Relaxed structures: amorphous SiO2/HfO2 with an oxide layer of 50% Li and 50% Rb

Each slab has the added oxide between SiO2 below and HfO2 above. Learned potentials melted, quenched and relaxed it. DFT then relaxed only its middle, for up to 12 steps.

A slab (Hf24Li4O100Rb4Si24), relaxed in r2SCAN:
156
Lattice="10.5 0 0 0 10.5 0 0 0 28" pbc="T T F"
O 4.819 0.511 5.107
O 2.461 5.691 5.271
O 5.513 8.206 5.259
O 10.147 10.12 5.347
O 2.208 0.648 5.435
O 5.112 5.533 5.448
O 7.657 6.452 5.412
O 1.726 8.403 5.374
O 7.354 10.024 5.375
O 3.628 3.132 5.461
O 10.402 6.494 5.641
Si 5.764 9.775 5.702
Si 3.611 1.467 5.784
Si 3.704 4.766 5.874
Si 6.106 6.777 5.851
Si 1.471 6.856 5.909
Si 1.202 9.896 5.854
Si 8.765 9.824 6.192
Si 8.962 6.721 6.383
O 8.879 8.307 6.788
O 5.441 9.821 7.309
O 8.666 0.412 7.381
O 3.866 1.414 7.384
O 8.414 3.063 7.529
O 3.632 4.993 7.494
O 1.766 6.825 7.518
O 6.324 6.992 7.456
O 1.096 9.805 7.458
O 8.94 5.704 7.663
Si 5.03 0.634 8.201
Si 7.987 1.631 8.178
O 6.371 1.542 8.251
Si 3.048 6.274 8.339
Si 8.961 4.293 8.459
O 4.09 7.516 8.537
O 1.242 1.54 8.599
O 0.04 3.918 8.82
Si 5.576 6.783 8.867
Si 1.169 10.428 8.965
O 5.229 5.234 9.412
Si 0.917 2.764 9.569
O 4.641 0.446 9.729
O 8.469 1.714 9.711
O 8.219 4.809 9.832
O 2.426 5.949 9.791
O 10.187 10.297 9.759
Rb 0.12 7.526 9.884
O 2.174 9.687 9.887
O 6.717 7.153 9.971
O 2.304 3.389 10.099
Si 9.556 0.981 10.67
O 5.455 2.805 10.773
Si 5.243 4.392 10.838
Si 7.53 5.959 10.787
O 0.201 2.143 10.915
Si 2.436 4.782 10.896
Si 5.027 1.222 11.122
O 3.866 4.748 11.638
Li 2.816 9.983 11.574
O 6.328 0.4 11.653
O 6.458 5.1 11.674
O 8.579 6.726 11.714
O 1.139 4.995 11.834
O 8.913 0.586 12.063
O 3.789 1.148 12.102
Li 2.033 1.662 12.601
O 10.326 8.326 12.667
Si 7.491 0.104 12.77
O 7.73 8.967 12.916
Si 8.823 7.767 12.988
O 2.57 8.177 12.997
O 1.341 0.01 13.093
Si 0.751 4.554 13.354
Si 1.166 8.968 13.382
O 1.806 3.358 13.846
O 9.741 4.267 13.778
O 7.226 0.89 14.102
Rb 6.812 3.651 14.131
O 8.757 6.921 14.341
O 1.174 5.776 14.392
Rb 4.325 0.567 14.743
O 3.877 5.536 14.804
Hf 3.127 7.362 14.796
Rb 9.966 1.319 15.01
O 1.086 8.498 14.959
O 4.699 8.356 15.446
Hf 2.434 4.385 15.507
Hf 9.633 5.545 15.544
O 0.611 4.249 16.427
O 8.262 4.492 16.458
O 2.337 6.902 16.662
O 2.217 10.084 16.746
O 2.992 3.188 16.962
O 7 6.88 17.013
Hf 5.921 8.496 17.04
Hf 0.853 8.583 16.981
O 6.891 10.227 17.016
O 9.928 6.95 17.065
Li 6.121 5.203 17.258
O 9.878 9.787 17.425
Li 6.073 1.336 17.548
O 6.011 3.243 17.496
O 9.623 2.172 17.905
O 4.489 5.335 18.177
O 4.453 1.239 18.317
Hf 8.04 3.396 18.28
Hf 0.662 3.454 18.288
O 4.384 8.487 18.308
Hf 8.429 6.577 18.439
Hf 8.322 10.37 18.428
Hf 4.266 3.285 18.466
Hf 3.182 6.726 18.503
Hf 2.988 10.47 18.474
O 9.655 4.732 18.726
O 1.783 8.507 18.888
O 7.541 8.522 18.928
O 7.295 1.549 18.998
O 1.79 1.617 18.963
O 1.929 5.035 18.97
O 7.139 5.128 19.011
O 3.169 3.299 20.578
O 8.422 3.299 20.596
O 3.164 6.798 20.578
O 8.417 6.803 20.596
O 3.17 10.312 20.579
O 8.425 10.309 20.597
O 0.639 3.299 20.783
O 5.896 3.301 20.788
O 0.637 6.798 20.779
O 5.891 6.803 20.782
O 0.642 10.301 20.784
O 5.897 10.304 20.788
Hf 1.757 1.551 21.065
Hf 7.011 1.552 21.082
Hf 1.753 5.049 21.062
Hf 7.007 5.052 21.078
Hf 1.751 8.55 21.061
Hf 7.006 8.552 21.079
Hf 4.416 3.301 22.169
Hf 9.674 3.297 22.179
Hf 4.415 6.801 22.167
Hf 9.671 6.797 22.178
Hf 4.419 10.304 22.167
Hf 9.676 10.299 22.179
O 3.126 1.556 22.54
O 3.122 5.053 22.535
O 3.122 8.553 22.53
O 0.323 1.548 22.599
O 5.566 1.551 22.601
O 8.38 1.552 22.558
O 0.319 5.048 22.597
O 5.562 5.054 22.596
O 8.375 5.051 22.552
O 0.319 8.546 22.594
O 5.561 8.552 22.598
O 8.376 8.552 22.552

A slab (Hf24Li4O100Rb4Si24), relaxed in r2SCAN:
156
Lattice="10.5 0 0 0 10.5 0 0 0 28" pbc="T T F"
O 9.397 2.346 5.033
O 8.346 4.826 5.04
O 0.727 4.237 5.067
Si 9.644 3.925 5.435
O 1.41 1.772 5.503
O 10.32 10.194 5.524
O 6.551 6.678 5.647
O 3.377 3.662 5.711
Si 10.37 1.303 5.819
Si 1.814 3.294 5.913
O 2.364 9.515 6.028
Si 7.235 5.285 6.157
O 6.019 4.172 6.302
O 4.699 8.564 6.252
Si 0.819 9.331 6.479
O 4.219 6.012 6.572
Si 5.361 7.169 6.639
Si 4.443 4.417 6.695
O 0.429 7.787 6.807
O 9.6 4.135 7.022
Si 3.451 9.07 7.156
O 9.992 1.498 7.401
O 1.483 3.366 7.511
O 7.773 5.666 7.667
O 2.749 7.837 7.994
O 0.869 9.965 7.979
Si 0.24 4.218 8.141
O 4.112 3.984 8.219
Si 1.226 7.245 8.156
O 5.928 7.349 8.167
O 4.053 10.207 8.159
O 0.948 5.666 8.252
Si 10.428 0.563 8.654
O 6.475 0.536 8.944
Si 7.213 6.655 8.896
O 9.037 10.383 9.046
Si 4.91 0.302 9.366
O 10.054 3.851 9.518
O 0.555 7.802 9.539
O 4.339 1.769 9.625
O 7.945 7.95 9.605
Si 3.82 3.284 9.666
Si 7.831 0.631 9.784
O 0.701 1.279 9.794
O 8.231 2.152 10.155
O 7.145 5.665 10.224
O 2.31 3.22 10.273
O 4.847 9.891 10.658
Si 9.388 3.141 10.783
Li 6.6 3.762 10.781
O 4.746 4.046 10.755
Si 1.464 2.015 11.03
Si 0.098 7.373 11.022
O 9.639 6.069 11.057
Si 7.921 8.701 11.085
O 7.772 10.331 11.18
Si 8.17 5.616 11.56
O 9.48 8.469 11.641
O 0.082 2.654 11.746
O 8.381 4.01 11.692
O 4.02 7.669 11.723
O 6.562 8.295 11.845
O 1.401 7.079 11.904
O 2.101 1.001 12.009
Si 5.021 8.928 11.99
Si 4.481 4.115 12.435
O 3.344 5.276 12.559
Si 2.918 6.863 12.62
Li 3.785 0.879 12.679
O 6.056 4.41 12.858
O 7.683 6.269 12.93
O 4.102 2.707 13.013
O 4.723 9.797 13.276
Rb 10.259 0.161 13.424
Si 6.808 5.322 14.095
O 2.778 7.375 14.089
Rb 6.411 1.934 14.459
Rb 10.461 7.283 14.521
Li 3.209 9.163 14.614
Rb 1.948 2.405 14.675
O 8.09 4.762 14.891
O 5.51 5.716 14.952
O 1.657 10.07 15.025
Li 4.041 6.966 15.375
O 3.826 8.634 16.561
O 6.736 3.519 16.742
O 0.02 3.571 16.736
O 10.235 0.833 16.826
O 3.305 3.567 16.775
O 10.149 8.813 16.767
O 3.435 0.724 16.913
O 6.874 0.792 16.865
O 3.324 6.039 16.879
O 10.412 6.049 16.857
O 6.917 8.817 16.875
Hf 1.477 10.104 16.927
Hf 8.594 4.77 17.01
Hf 5.141 4.814 17.145
O 6.929 6.012 17.058
Hf 1.631 4.775 17.342
Hf 5.168 9.973 17.297
Hf 8.578 10.008 17.367
Hf 6.826 2.233 18.345
Hf 10.377 2.218 18.341
Hf 3.42 7.478 18.323
O 1.682 8.554 18.28
Hf 3.364 2.169 18.356
Hf 6.91 7.434 18.433
Hf 10.361 7.439 18.358
O 8.603 3.342 18.451
O 5.081 3.365 18.605
O 1.571 0.862 18.742
O 1.626 3.368 18.732
O 5.139 0.846 18.845
O 5.098 6.081 18.796
O 8.699 6.068 18.797
O 5.134 8.626 18.764
O 8.631 8.61 18.788
O 8.612 0.858 18.864
O 1.613 6.11 18.868
O 3.373 1.994 20.497
O 6.873 1.996 20.498
O 10.367 1.998 20.499
O 3.373 7.246 20.509
O 6.874 7.248 20.51
O 10.366 7.249 20.511
O 3.375 4.721 20.701
O 6.877 4.721 20.702
O 10.375 4.723 20.705
O 3.375 9.967 20.694
O 6.876 9.968 20.698
O 10.374 9.97 20.698
Hf 1.625 0.583 20.98
Hf 5.126 0.582 20.98
Hf 8.624 0.586 20.983
Hf 1.625 5.835 20.994
Hf 5.127 5.834 20.994
Hf 8.625 5.839 20.997
Hf 3.375 3.245 22.083
Hf 6.876 3.245 22.085
Hf 10.375 3.247 22.086
Hf 3.375 8.501 22.089
Hf 6.875 8.5 22.092
Hf 10.374 8.502 22.093
O 1.624 1.953 22.451
O 5.125 1.952 22.452
O 8.623 1.953 22.458
O 1.629 4.393 22.517
O 5.125 4.392 22.516
O 8.627 4.394 22.518
O 1.622 7.206 22.464
O 5.124 7.205 22.466
O 8.622 7.207 22.472
O 1.626 9.648 22.511
O 5.124 9.648 22.512
O 8.625 9.65 22.514

A slab (Hf24Li4O100Rb4Si24), relaxed in r2SCAN:
156
Lattice="10.5 0 0 0 10.5 0 0 0 29" pbc="T T F"
O 9.19 0.723 5.516
O 6.332 1.3 5.495
O 3.861 0.31 5.659
O 1.359 10.039 5.742
O 3.289 8.157 5.922
O 3.444 5.372 6.075
Si 7.74 1.018 6.269
Si 4.929 1.329 6.349
Si 2.856 9.693 6.304
Si 10.483 0.13 6.387
O 4.402 2.863 6.429
Si 3.821 6.833 6.701
O 5.456 6.79 6.718
Si 3.469 4.04 7.024
O 7.414 4.981 6.988
O 1.947 3.514 7.074
O 8.003 7.577 7.084
O 7.447 10.14 7.051
O 9.841 3.925 7.222
O 0.426 1.409 7.257
O 7.867 2.301 7.256
O 9.927 9.384 7.26
Si 6.879 6.454 7.413
Si 0.567 2.962 7.648
Si 8.284 3.799 7.684
Si 8.409 9.022 7.689
O 5.157 0.792 7.883
O 3.045 9.826 7.935
O 3.082 6.84 8.18
O 3.98 4.497 8.529
O 5.314 8.679 8.703
Si 4.472 10.071 8.708
O 6.716 6.516 9.032
O 0.556 2.949 9.267
O 8.104 3.951 9.276
O 8.279 9.181 9.281
Si 3.288 5.856 9.408
O 10.414 0.183 9.48
O 10.351 7.604 9.703
Si 5.728 7.546 9.877
Si 9.838 9.205 9.949
O 4.196 0.17 10.171
Si 0.478 1.554 10.182
O 1.824 5.73 10.163
Rb 5.123 2.88 10.33
O 4.474 6.526 10.307
Si 0.316 6.284 10.627
Si 8.888 3.566 10.707
O 1.878 1.222 10.845
O 9.817 4.94 10.813
O 9.836 2.24 11.161
O 6.322 8.261 11.206
O 2.37 9.034 11.254
Si 2.927 10.482 11.269
O 9.969 9.45 11.525
O 7.624 3.032 11.644
O 7.399 0.173 12.052
O 0.196 6.866 12.137
Si 7.029 9.077 12.506
O 3.388 3.211 12.553
Si 10.021 8.271 12.64
O 3.56 0.504 12.684
Si 7.207 1.719 12.666
O 8.398 8.149 12.859
O 5.672 1.973 13.01
Li 9.763 0.979 13.297
Si 4.028 1.975 13.265
Rb 3.457 8.183 13.735
Rb 1.08 3.71 13.836
O 0.464 8.72 13.815
O 6.202 9.066 13.847
O 8.166 1.836 13.954
O 0.489 0.817 14.598
O 3.707 1.938 14.892
Si 0.566 9.78 15.097
Li 6.655 10.096 15.329
Rb 7.753 6.859 15.393
O 1.985 9.38 15.767
O 9.669 9.39 15.848
O 6.034 1.285 15.931
Hf 7.779 2.521 15.912
O 6.486 4.07 15.934
O 9.458 3.642 15.95
Si 4.487 1.574 16.257
Li 0.408 1.692 16.281
O 3.918 0.417 17.222
O 8.427 1.025 17.226
O 4.265 2.797 17.41
O 0.743 0.335 17.619
O 4.128 8.276 17.649
O 0.966 2.922 17.695
O 4.109 5.389 17.663
O 0.894 5.452 17.653
O 7.719 8.591 17.714
Hf 5.846 4.245 17.816
O 0.678 8.282 17.791
Hf 2.446 9.46 17.78
Hf 9.763 4.159 17.877
Hf 9.515 9.626 17.851
O 7.755 3.345 17.963
Hf 2.492 4.353 18.209
Li 5.87 9.37 18.23
O 6.298 5.963 18.662
O 9.206 5.904 18.763
O 6.085 0.591 19.086
Hf 4.244 6.998 19.118
Hf 0.818 1.534 19.242
Hf 4.31 1.513 19.241
Hf 7.82 1.647 19.167
Hf 0.703 6.923 19.187
Hf 7.711 7.284 19.228
O 2.585 0.414 19.392
O 9.464 0.478 19.49
O 9.663 3.042 19.621
O 5.779 3.117 19.607
O 2.477 5.749 19.589
O 2.471 8.231 19.617
O 2.602 2.97 19.679
O 9.523 8.284 19.697
O 5.904 8.215 19.75
O 0.749 1.856 21.325
O 4.246 1.857 21.327
O 7.748 1.856 21.326
O 0.75 7.107 21.329
O 4.247 7.106 21.33
O 7.745 7.108 21.33
O 0.747 4.378 21.518
O 4.247 4.378 21.523
O 7.748 4.378 21.521
O 0.747 9.628 21.52
O 4.25 9.631 21.519
O 7.746 9.628 21.523
Hf 2.496 3.26 21.811
Hf 5.997 3.261 21.811
Hf 9.497 3.26 21.81
Hf 2.498 8.511 21.813
Hf 5.996 8.509 21.816
Hf 9.497 8.51 21.815
Hf 0.748 0.595 22.907
Hf 4.249 0.595 22.908
Hf 7.748 0.594 22.909
Hf 0.748 5.844 22.908
Hf 4.246 5.844 22.911
Hf 7.747 5.844 22.909
O 2.496 1.884 23.283
O 5.998 1.878 23.278
O 9.497 1.88 23.279
O 2.494 4.693 23.337
O 5.998 4.689 23.34
O 9.498 4.691 23.338
O 2.497 7.135 23.286
O 5.994 7.13 23.286
O 9.497 7.131 23.283
O 2.498 9.944 23.336
O 5.996 9.938 23.345
O 9.498 9.941 23.341

A slab (Hf24Li4O100Rb4Si24), relaxed in r2SCAN:
156
Lattice="10.5 0 0 0 10.5 0 0 0 28" pbc="T T F"
O 3.067 4.83 5.103
O 5.625 4.54 5.222
O 4.667 7.1 5.171
O 2.52 8.545 5.298
O 5.421 1.825 5.483
O 1.335 2.779 5.512
Si 4.436 5.567 5.617
O 0.04 7.7 5.632
O 4.965 9.688 5.615
O 0.708 10.421 5.555
O 9.241 5.176 5.743
Si 4.02 8.399 5.907
O 3.071 0.876 6.004
O 7.597 3.036 5.982
Si 1.106 8.886 6.015
Si 1.522 1.25 6.118
Si 5.995 3.208 6.087
Si 2.011 4.146 6.145
Si 4.64 0.647 6.249
Si 10.241 6.297 6.41
O 1.077 5.396 6.598
Si 8.636 4.002 6.712
O 4.352 5.691 7.237
O 9.753 3.099 7.453
O 2.792 3.655 7.498
O 3.855 8.33 7.537
O 5.402 3.393 7.612
O 1.316 8.785 7.642
O 1.115 1.322 7.663
O 5.012 0.699 7.833
O 9.558 6.74 7.83
O 7.817 4.798 7.869
Si 4.153 4.334 8.096
Si 10.461 2.067 8.471
Rb 7.479 9.553 8.481
Si 2.661 8.774 8.559
Si 8.626 5.834 8.798
O 2.965 10.253 9.133
O 9.517 0.934 9.199
Si 4.317 0.648 9.309
O 4.061 4.816 9.597
O 7.702 6.876 9.648
O 0.799 2.787 9.675
O 2.517 7.678 9.679
O 9.456 4.902 9.813
O 3.986 2.08 9.98
O 5.442 10.448 10.202
O 1.355 5.612 10.677
O 5.602 8.088 10.689
Si 9.291 0.443 10.862
Si 6.745 7.017 10.971
Si 10.386 5.128 11.143
Si 4.457 5.21 11.101
O 6.031 5.578 11.142
Si 2.157 6.974 11.079
O 9.452 9.335 11.155
O 7.939 1.068 11.312
Si 0.873 2.451 11.269
O 0.219 0.999 11.527
Si 5.054 9.469 11.47
Si 3.945 2.341 11.633
O 3.541 6.381 11.725
O 3.537 9.471 11.826
O 0.061 3.701 11.926
Li 1.739 9.762 11.851
O 2.329 2.302 11.958
O 4.301 3.902 11.995
O 9.657 6.206 12.028
O 1.275 7.898 12.02
Rb 7.455 3.54 12.298
O 7.461 7.425 12.374
O 4.889 1.455 12.489
O 6.107 9.617 12.729
Hf 9.849 8.076 12.756
Li 6.773 0.95 12.858
Si 6.897 8.466 13.577
O 8.971 1.445 14.046
O 8.353 8.993 14.042
O 0.391 9.32 14.071
Rb 3.213 0.245 14.323
O 8.713 4.593 14.37
Rb 2.73 4.929 14.462
O 10.354 6.82 14.619
O 5.953 7.822 14.652
O 6.737 2.406 14.985
O 3.03 7.915 15.193
Hf 9.528 10.484 15.164
Si 9.443 5.653 15.351
Hf 8.727 2.889 15.495
Hf 1.175 8.078 15.772
O 10.302 1.636 16.142
O 10.315 4.574 16.234
O 8.291 6.339 16.257
Hf 4.736 7.678 16.292
O 7.896 0.093 16.422
O 4.798 0.179 16.48
O 4.479 5.777 16.533
Hf 6.166 1.749 16.708
O 0.6 9.774 16.703
O 0.921 6.84 17.238
O 7.835 2.793 17.304
O 4.805 2.993 17.48
O 6.477 8.251 17.646
O 3.647 8.389 17.798
Hf 0.648 1.115 17.915
O 1.092 3.004 18.018
Hf 0.708 4.937 18.132
Hf 7.823 6.69 18.107
Hf 4.43 4.738 18.238
Hf 7.82 9.789 18.248
Hf 4.205 10.137 18.294
O 9.027 8.243 18.412
O 2.486 0.53 18.714
O 6.122 0.465 18.764
O 9.438 0.599 18.809
O 2.595 5.4 18.78
O 9.419 5.555 18.834
O 6.119 5.668 18.805
Li 0.424 8.203 18.769
Li 8.025 3.105 19.077
O 0.773 4.394 20.444
O 4.271 4.392 20.445
O 7.77 4.393 20.443
O 0.772 9.644 20.442
O 4.271 9.642 20.443
O 7.772 9.643 20.441
O 0.773 1.671 20.637
O 4.273 1.67 20.638
O 7.772 1.669 20.636
O 0.773 6.92 20.637
O 4.272 6.918 20.64
O 7.773 6.919 20.636
Hf 2.522 0.557 20.927
Hf 6.022 0.557 20.926
Hf 9.523 0.557 20.925
Hf 2.521 5.806 20.929
Hf 6.022 5.806 20.928
Hf 9.523 5.806 20.928
Hf 0.773 3.142 22.026
Hf 4.273 3.141 22.028
Hf 7.772 3.141 22.027
Hf 0.773 8.393 22.027
Hf 4.273 8.392 22.028
Hf 7.773 8.392 22.024
O 2.519 4.437 22.404
O 6.022 4.438 22.403
O 9.522 4.435 22.4
O 2.52 9.687 22.401
O 6.023 9.688 22.4
O 9.521 9.686 22.398
O 2.523 1.995 22.451
O 6.022 1.996 22.451
O 9.522 1.995 22.45
O 2.522 7.245 22.453
O 6.024 7.247 22.45
O 9.522 7.245 22.452

A slab (Hf24Li4O100Rb4Si24), relaxed in r2SCAN:
156
Lattice="10.5 0 0 0 10.5 0 0 0 28" pbc="T T F"
O 4.816 9.271 5.012
O 5.303 1.534 5.138
O 2.946 6.941 5.235
O 7.318 10.379 5.223
O 1.127 8.597 5.326
O 5.71 4.229 5.439
Si 5.718 0.02 5.585
O 1.994 0.681 5.655
O 5.503 6.865 5.72
Si 4.252 7.87 5.728
O 0.053 6.23 5.802
O 7.854 5.862 5.938
Si 1.434 7.113 5.921
O 9.991 10.393 5.929
Si 5.011 2.874 6.02
O 3.381 3.003 5.986
O 0.699 2.908 6.095
Si 8.499 0.38 6.235
O 8.59 2.023 6.212
Si 6.28 5.552 6.226
Si 1.025 9.971 6.154
Si 2.096 2.129 6.411
Si 9.253 5.872 6.77
Si 9.8 2.844 6.942
O 5.594 0.103 7.208
O 3.852 8.416 7.194
O 9.397 4.352 7.308
O 1.685 7.072 7.54
O 5.571 2.79 7.564
O 1.512 9.627 7.684
O 8.112 10.235 7.678
O 6.005 5.307 7.827
O 2.183 1.842 8.016
O 9.069 6.907 8.033
Si 2.499 8.381 8.076
O 10.091 1.973 8.279
Si 6.66 10.375 8.39
Li 5.315 7.355 8.49
Si 5.738 3.947 8.703
O 6.341 8.903 9.022
Si 0.957 1.98 9.149
O 7.088 3.603 9.52
O 6.587 0.95 9.557
Si 9.413 7.314 9.615
O 3.099 8.088 9.552
O 10.334 8.681 9.736
O 4.609 4.375 9.764
O 0.807 3.422 9.944
O 1.011 0.684 10.118
O 6.002 6.659 10.105
O 10.276 6.027 10.209
O 9.039 0.567 10.413
O 8.127 7.642 10.536
Si 6.559 8.325 10.585
Si 10.341 10.099 10.658
Si 10.463 4.524 10.85
Si 7.508 0.667 10.89
Si 5.179 5.492 10.86
Si 7.409 3.584 11.115
Si 3.586 7.873 11.196
O 8.963 4.001 11.257
O 5.077 8.524 11.34
O 3.895 6.227 11.488
O 7.096 9.735 11.473
O 7.263 2.062 11.737
O 6.284 4.614 11.763
Li 0.779 8.049 12.005
O 2.501 8.457 12.129
O 0.839 4.569 12.194
O 10.493 9.713 12.169
Rb 0.76 1.669 13.2
Si 0.934 5.103 13.75
O 2.124 6.169 13.881
O 10.069 5.98 13.981
Rb 6.77 6.668 14.013
Rb 5.155 0.842 14.535
O 1.06 3.846 14.734
Rb 1.124 8.985 14.802
O 4.634 7.952 15.051
O 4.75 4.784 15.181
Hf 3.54 6.317 15.254
Si 9.441 6.078 15.503
O 8.29 4.972 15.63
O 9.089 7.638 15.733
O 2.93 2.52 16.6
O 0.058 5.621 16.623
O 3.252 10.201 16.617
O 6.328 2.468 16.653
O 6.443 10.197 16.746
Hf 1.193 3.637 16.848
O 2.799 5.086 16.79
O 2.889 7.591 16.834
O 9.726 10.307 16.784
O 9.837 2.763 16.865
O 6.55 7.711 16.896
Hf 4.632 3.722 17
Hf 4.694 8.724 17.014
Hf 8.169 9.023 17.117
Hf 7.945 3.614 17.192
O 6.294 4.898 17.4
Li 1.534 8.82 17.723
Hf 2.933 0.832 18.195
Hf 6.332 0.985 18.348
Hf 9.975 1.063 18.326
O 1.273 2.166 18.376
O 4.582 2.082 18.493
Hf 2.885 6.296 18.466
Hf 6.639 6.463 18.465
O 8.507 7.47 18.458
O 8.082 2.071 18.565
Hf 10.103 6.254 18.554
O 4.723 7.266 18.558
O 1.207 4.735 18.825
O 8.359 4.884 18.812
O 1.15 7.381 18.761
O 4.68 10.025 18.818
O 1.191 10.222 18.844
O 4.205 4.636 18.855
O 8.072 10.061 18.869
Li 2.775 3.375 19.009
O 2.902 0.75 20.526
O 6.398 0.746 20.528
O 9.903 0.745 20.532
O 2.904 6 20.534
O 6.4 5.996 20.537
O 9.899 5.995 20.537
O 2.897 3.473 20.729
O 6.398 3.472 20.728
O 9.903 3.469 20.728
O 2.898 8.724 20.732
O 6.401 8.719 20.727
O 9.899 8.72 20.723
Hf 1.15 4.584 21.021
Hf 4.649 4.586 21.022
Hf 8.152 4.585 21.019
Hf 1.149 9.836 21.013
Hf 4.651 9.834 21.014
Hf 8.149 9.835 21.014
Hf 2.899 1.997 22.114
Hf 6.398 1.998 22.112
Hf 9.9 1.999 22.115
Hf 2.899 7.25 22.118
Hf 6.401 7.247 22.119
Hf 9.9 7.252 22.116
O 1.157 0.704 22.487
O 4.651 0.704 22.486
O 8.143 0.707 22.484
O 1.148 3.144 22.547
O 4.646 3.144 22.542
O 8.151 3.146 22.539
O 1.156 5.956 22.49
O 4.65 5.953 22.496
O 8.152 5.955 22.492
O 1.145 8.397 22.541
O 4.651 8.393 22.54
O 8.151 8.397 22.54

A slab (Hf24Li4O100Rb4Si24), relaxed in r2SCAN:
156
Lattice="10.5 0 0 0 10.5 0 0 0 28" pbc="T T F"
O 3.835 1.949 5.028
O 5.42 7.312 5.027
O 4.566 9.791 5.11
O 7.179 9.641 5.189
O 4.214 4.76 5.275
O 2.009 0.063 5.462
O 0.617 8.298 5.519
O 9.753 10.49 5.52
O 2.869 7.014 5.566
Si 5.799 8.831 5.593
Si 3.579 0.453 5.671
O 0.619 5.64 5.654
Si 4.319 6.324 5.77
O 7.817 1.751 5.877
Si 3.627 3.347 5.874
Si 8.202 0.136 6
Si 0.658 9.84 6.016
O 2.006 3.444 6.052
Si 1.352 7.005 6.114
O 9.778 3.491 6.162
Si 0.667 4.243 6.484
Si 8.435 2.931 6.862
O 3.978 0.544 7.249
O 5.976 8.555 7.186
O 4.425 3.103 7.27
O 7.401 4.099 7.385
O 4.625 6.351 7.373
O 0.725 9.852 7.625
O 8.092 10.269 7.595
O 1.272 7.04 7.748
Si 4.677 1.736 8.108
O 0.771 4.534 8.083
O 8.822 2.155 8.229
Si 5.634 7.336 8.199
O 6.238 1.427 8.432
Si 7.788 0.97 8.643
O 6.863 6.361 8.649
Si 7.274 4.828 8.92
Si 1.323 5.853 8.887
Si 0.942 9.677 9.188
O 4.874 7.948 9.447
O 2.34 8.906 9.434
O 3.931 1.757 9.532
O 2.723 5.529 9.693
O 8.62 5.148 9.782
O 1.077 0.634 9.888
O 6.287 3.995 9.92
O 10.112 8.981 9.869
Li 3.22 3.522 9.99
O 8.109 0.636 10.14
O 0.378 6.208 10.12
Si 3.712 8.694 10.283
O 4.366 10.052 10.777
Si 9.559 5.799 10.935
Si 4.338 1.198 11.109
O 4.717 5.476 11.337
Si 3.171 6.003 11.307
O 3.274 7.633 11.431
Si 9.656 8.964 11.436
Si 1.208 0.778 11.498
O 4.392 2.905 11.528
Si 5.572 4.084 11.452
O 6.019 1.075 11.646
Si 7.604 0.709 11.672
O 9.353 7.313 11.733
O 2.772 1.025 11.892
O 0.439 2.152 11.891
O 9.662 4.562 11.999
O 8.323 9.732 12.075
O 0.413 9.902 12.118
O 8.405 1.979 12.398
O 2.263 5.374 12.413
Si 9.732 3.011 12.617
O 6.454 4.062 12.751
Li 6.612 2.33 13.511
Rb 2.723 3.087 13.762
O 10.103 3.164 14.143
O 6.561 0.572 14.304
Rb 0.55 6.328 14.281
Rb 5.741 6.375 14.412
Rb 9.218 0.43 14.807
O 3.752 1.063 15.339
O 4.324 8.661 15.631
Hf 5.354 10.375 15.598
Li 0.296 3.16 15.773
O 1.842 3.086 16.948
O 7.046 9.567 16.91
O 9.759 6.45 17.046
O 9.91 9.529 16.957
O 9.674 3.131 17.14
O 7.105 3.367 17.09
O 4.484 6.26 17.064
O 2 6.419 17.087
O 7.25 6.467 17.138
Hf 3.058 1.332 17.17
O 2.165 9.922 17.18
Hf 3.287 8.088 17.27
O 4.337 2.945 17.502
Hf 8.62 8.141 17.523
O 4.822 0.406 17.631
Hf 8.552 4.766 17.581
Hf 3.305 4.708 17.678
Li 8.52 1.669 17.797
Hf 5.87 6.502 18.627
O 4.791 8.3 18.616
Hf 0.619 9.912 18.586
Hf 0.54 2.902 18.684
Hf 5.996 3.101 18.655
Hf 0.645 6.484 18.685
Hf 6.154 9.919 18.699
O 10.07 1.143 18.777
O 9.995 4.759 19.021
O 9.965 8.156 19.045
O 2.1 1.336 19.077
O 7.033 1.279 19.101
O 4.763 4.808 19.072
O 2.028 8.148 19.085
O 2.008 4.731 19.163
O 7.277 4.774 19.185
O 7.312 8.2 19.16
O 0.858 2.979 20.812
O 6.104 2.994 20.811
O 0.862 6.482 20.813
O 6.107 6.484 20.811
O 0.855 9.988 20.806
O 6.106 9.982 20.804
O 3.383 2.988 21.01
O 8.632 2.988 21.005
O 3.386 6.486 21.006
O 8.637 6.482 21
O 3.383 9.987 20.999
O 8.629 9.984 21.01
Hf 2.267 1.236 21.292
Hf 7.52 1.236 21.292
Hf 2.27 4.737 21.298
Hf 7.516 4.737 21.295
Hf 2.27 8.237 21.29
Hf 7.519 8.231 21.292
Hf 4.854 2.988 22.396
Hf 10.104 2.983 22.394
Hf 4.855 6.487 22.396
Hf 10.103 6.482 22.393
Hf 4.853 9.986 22.387
Hf 10.106 9.983 22.392
O 0.897 1.231 22.766
O 3.706 1.235 22.818
O 6.146 1.238 22.759
O 8.957 1.237 22.82
O 0.896 4.732 22.768
O 3.706 4.74 22.827
O 6.147 4.739 22.77
O 8.956 4.737 22.822
O 0.897 8.238 22.76
O 3.706 8.24 22.817
O 6.147 8.237 22.763
O 8.957 8.229 22.82
